Relaxed structures: Pm-3m CuAu3(100) on C2/m Al2O3(100)

2 cells of CuAu3(100) on 2 of Al2O3(100), with [01-1] along [001]; the film is strained by +2.7% and −0.8% in the plane and −1.2% along its normal. The learned potential PET-MAD placed the film on the substrate, for up to three pairs of terminations. DFT then relaxed up to 6 Å on each side of the interface, with the rest of the substrate held and the rest of the film rigid, and the same atoms of each slab alone.

The interface (32 Al, 18 Au, 6 Cu and 48 O atoms), relaxed in r2SCAN+rVV10:
104
Lattice="0 5.6097 0 -5.8057 0 0 0 0 48" pbc="T T F"
O -4.354 1.139 7.377
O -1.451 1.139 7.377
O -4.355 4.311 7.402
O -1.452 4.311 7.402
Al -2.902 5.534 7.636
Al 0 5.534 7.636
Al -4.354 2.719 8.216
Al -1.451 2.719 8.216
O -5.805 2.703 9.231
O -2.902 2.703 9.231
O -5.805 5.559 9.454
O -2.902 5.559 9.454
Al -4.354 5.522 10.421
Al -1.451 5.522 10.421
Al -5.805 2.798 11.112
Al -2.902 2.798 11.112
O -4.354 3.965 11.205
O -1.451 3.965 11.205
O -4.353 1.454 11.31
O -1.451 1.454 11.31
O -2.903 2.636 13.058
O 0 2.636 13.058
O -2.903 0.106 13.186
O 0 0.106 13.186
Al -4.354 1.284 13.228
Al -1.451 1.284 13.228
Al -2.903 4.162 13.996
Al 0 4.162 13.996
O -4.354 4.113 14.978
O -1.451 4.113 14.978
O -4.354 1.406 15.087
O -1.451 1.406 15.087
Al -2.903 1.357 16.069
Al 0 1.357 16.069
Al -4.354 4.235 16.837
Al -1.451 4.235 16.837
O -2.903 5.413 16.879
O 0 5.413 16.879
O -2.903 2.883 17.007
O 0 2.883 17.007
O -4.354 4.061 18.76
O -1.451 4.061 18.76
O -4.354 1.531 18.888
O -1.451 1.531 18.888
Al -2.903 2.709 18.93
Al 0 2.709 18.93
Al -4.354 5.587 19.698
Al -1.451 5.587 19.698
O -2.903 5.538 20.68
O 0 5.538 20.68
O -2.903 2.831 20.789
O 0 2.831 20.789
Al -4.354 2.782 21.77
Al -1.451 2.782 21.77
Al -2.903 0.05 22.538
Al 0 0.05 22.538
O -4.354 1.228 22.58
O -1.451 1.228 22.58
O -4.354 4.308 22.709
O -1.451 4.308 22.709
O -2.903 5.483 24.465
O 0 5.486 24.467
O -2.903 2.967 24.583
O 0 2.97 24.578
Al -4.354 4.138 24.645
Al -1.452 4.138 24.645
Al -2.903 1.409 25.37
Al 0 1.416 25.369
O -4.355 1.377 26.342
O -1.451 1.377 26.34
O -4.355 4.237 26.524
O -1.452 4.238 26.524
Al -2.903 4.205 27.522
Al 0 4.23 27.523
Al -4.355 1.404 28.177
Al -1.451 1.403 28.172
O -2.902 0.182 28.327
O -0.002 2.63 28.296
O -0.001 0.172 28.408
O -2.902 2.638 28.377
Au -2.906 0.036 30.93
Au -5.763 2.769 30.927
Cu -5.777 0.002 31.047
Cu -2.9 2.804 31.058
Au -4.338 1.403 32.928
Au -1.433 1.403 32.901
Au -4.338 4.209 32.889
Au -1.433 4.208 32.861
Cu -5.792 0.001 34.863
Au -5.796 2.817 34.876
Cu -2.881 2.807 34.861
Au -2.877 5.6 34.876
Au -4.336 1.404 36.837
Au -1.435 1.405 36.839
Au -4.338 4.209 36.839
Au -1.433 4.209 36.837
Cu -5.786 0.003 38.844
Au -5.787 2.804 38.799
Cu -2.883 2.808 38.844
Au -2.884 5.609 38.799
Au -4.332 1.403 40.748
Au -1.431 1.402 40.748
Au -4.334 4.207 40.748
Au -1.43 4.208 40.748

The strained slab of Pm-3m CuAu3(100) alone (18 Au and 6 Cu atoms), relaxed in r2SCAN+rVV10:
24
Lattice="0 5.6097 0 -5.8057 0 0 0 0 23.04" pbc="T T F"
Au -2.999 0.002 6.608
Au -5.667 2.808 6.608
Cu -5.704 0.006 6.827
Cu -2.963 2.809 6.826
Au -1.433 1.407 8.533
Au -1.43 4.212 8.533
Au -4.335 1.405 8.687
Au -4.333 4.209 8.687
Cu -5.803 0.006 10.578
Au -2.838 0.004 10.591
Cu -2.866 2.808 10.579
Au -0.028 2.809 10.591
Au -4.336 1.408 12.556
Au -1.435 1.408 12.557
Au -4.338 4.213 12.557
Au -1.433 4.213 12.556
Au -2.884 0.003 14.518
Au -5.787 2.808 14.518
Cu -5.786 0.007 14.562
Cu -2.883 2.812 14.562
Au -4.333 1.407 16.467
Au -1.432 1.406 16.467
Au -4.335 4.211 16.467
Au -1.43 4.211 16.467

The interface (32 Al, 18 Au, 6 Cu and 48 O atoms), relaxed in r2SCAN+rVV10:
104
Lattice="0 5.6097 0 -5.8057 0 0 0 0 48" pbc="T T F"
O -4.354 1.139 7.156
O -1.451 1.139 7.156
O -4.355 4.311 7.181
O -1.452 4.311 7.181
Al -2.902 5.534 7.415
Al 0 5.534 7.415
Al -4.354 2.719 7.995
Al -1.451 2.719 7.995
O -5.805 2.703 9.01
O -2.902 2.703 9.01
O -5.805 5.559 9.234
O -2.902 5.559 9.234
Al -4.354 5.522 10.2
Al -1.451 5.522 10.2
Al -5.805 2.798 10.892
Al -2.902 2.798 10.892
O -4.354 3.965 10.984
O -1.451 3.965 10.984
O -4.353 1.454 11.09
O -1.451 1.454 11.09
O -2.903 2.636 12.838
O 0 2.636 12.838
O -2.903 0.106 12.966
O 0 0.106 12.966
Al -4.354 1.284 13.008
Al -1.451 1.284 13.008
Al -2.903 4.162 13.776
Al 0 4.162 13.776
O -4.354 4.113 14.757
O -1.451 4.113 14.757
O -4.354 1.406 14.866
O -1.451 1.406 14.866
Al -2.903 1.357 15.848
Al 0 1.357 15.848
Al -4.354 4.235 16.616
Al -1.451 4.235 16.616
O -2.903 5.413 16.658
O 0 5.413 16.658
O -2.903 2.883 16.786
O 0 2.883 16.786
O -4.354 4.061 18.539
O -1.451 4.061 18.539
O -4.354 1.531 18.668
O -1.451 1.531 18.668
Al -2.903 2.709 18.709
Al 0 2.709 18.709
Al -4.354 5.587 19.477
Al -1.451 5.587 19.477
O -2.903 5.538 20.459
O 0 5.538 20.459
O -2.903 2.831 20.568
O 0 2.831 20.568
Al -4.354 2.782 21.55
Al -1.451 2.782 21.55
Al -2.903 0.05 22.318
Al 0 0.05 22.318
O -4.354 1.228 22.36
O -1.451 1.228 22.36
O -4.354 4.308 22.488
O -1.451 4.308 22.488
O -2.903 5.484 24.244
O 0 5.484 24.244
O -2.903 2.97 24.357
O 0 2.97 24.357
Al -4.354 4.139 24.43
Al -1.451 4.139 24.43
Al -5.805 1.414 25.145
Al -2.903 1.414 25.145
O -4.354 1.378 26.114
O -1.451 1.378 26.112
O -4.354 4.236 26.309
O -1.451 4.236 26.308
Al -2.902 4.218 27.314
Al 0 4.218 27.314
Al -4.354 1.403 27.944
Al -1.451 1.403 27.941
O -2.902 0.182 28.149
O 0 0.181 28.149
O -2.902 2.631 28.12
O 0 2.631 28.12
Au -5.785 2.792 30.99
Au -2.882 2.792 30.99
Au -5.784 5.596 30.991
Au -2.881 5.596 30.991
Au -4.334 1.389 32.927
Cu -1.431 1.39 32.899
Cu -4.334 4.195 32.897
Au -1.431 4.195 32.924
Au -5.786 2.792 34.89
Au -2.883 2.793 34.89
Au -5.786 5.598 34.891
Au -2.882 5.597 34.891
Au -4.332 1.389 36.853
Cu -1.435 1.391 36.872
Cu -4.338 4.196 36.872
Au -1.43 4.194 36.853
Au -5.782 2.792 38.845
Au -2.881 2.792 38.844
Au -5.784 5.597 38.844
Au -2.879 5.597 38.845
Cu -1.425 1.392 40.642
Cu -4.328 4.196 40.642
Au -4.33 1.387 40.867
Au -1.427 4.192 40.867

The strained slab of Pm-3m CuAu3(100) alone (18 Au and 6 Cu atoms), relaxed in r2SCAN+rVV10:
24
Lattice="0 5.6097 0 -5.8057 0 0 0 0 23.04" pbc="T T F"
Au -5.786 2.791 6.589
Au -2.883 2.791 6.589
Au -5.786 5.596 6.589
Au -2.883 5.596 6.589
Au -4.335 1.389 8.523
Cu -1.433 1.39 8.491
Cu -4.336 4.195 8.491
Au -1.432 4.194 8.523
Au -5.787 2.792 10.486
Au -2.885 2.793 10.486
Au -5.788 5.598 10.486
Au -2.884 5.597 10.486
Au -4.335 1.389 12.448
Au -1.432 4.194 12.448
Cu -1.437 1.391 12.467
Cu -4.34 4.196 12.467
Au -5.784 2.792 14.44
Au -2.883 2.792 14.44
Au -5.786 5.597 14.44
Au -2.881 5.597 14.44
Cu -1.427 1.392 16.237
Cu -4.33 4.196 16.237
Au -4.332 1.387 16.462
Au -1.429 4.192 16.462
